Relaxed structures: AgCd2GaO4

In AgCd2GaO4, a fraction x of the Ag atoms was replaced by Au. Every composition used one cell of 16 atoms with 2 of these sites, and the atoms and the lattice relaxed.

AgAuCd4Ga2O8 (C2), unstable to distortion according to a learned potential, relaxed in PBEsol (VASP):
{"group": "C2", "cell": {"a": 6.865, "b": 10.099, "c": 6.859, "beta": 91.11}, "sites": [["Ag", "2b", 0, 0.5082, 0.5], ["Au", "2b", 0, 0.9912, 0.5], ["Cd", "2a", 0, 0.4961, 0], ["Cd", "2a", 0, 0.9968, 0], ["Cd", "4c", 0.2429, 0.749, 0.7243], ["Ga", "4c", 0.2451, 0.249, 0.7666], ["O", "4c", 0.0221, 0.1449, 0.7666], ["O", "4c", 0.0333, 0.6441, 0.2315], ["O", "4c", 0.2423, 0.3563, 0.549], ["O", "4c", 0.2496, 0.3606, 0.9877]]}

AuCd2GaO4 (Aem2), unstable to distortion according to a learned potential, relaxed in PBEsol (VASP):
{"group": "Aem2", "cell": {"a": 6.844, "b": 6.878, "c": 10.137}, "sites": [["Au", "4b", 0.5, 0, 0.0006], ["Cd", "4a", 0, 0, 0.4952], ["Cd", "4c", 0.2775, 0.25, 0.7469], ["Ga", "4c", 0.2308, 0.25, 0.2494], ["O", "4c", 0.01, 0.25, 0.3605], ["O", "4c", 0.4499, 0.25, 0.3564], ["O", "8d", 0.23, 0.0281, 0.1455]]}
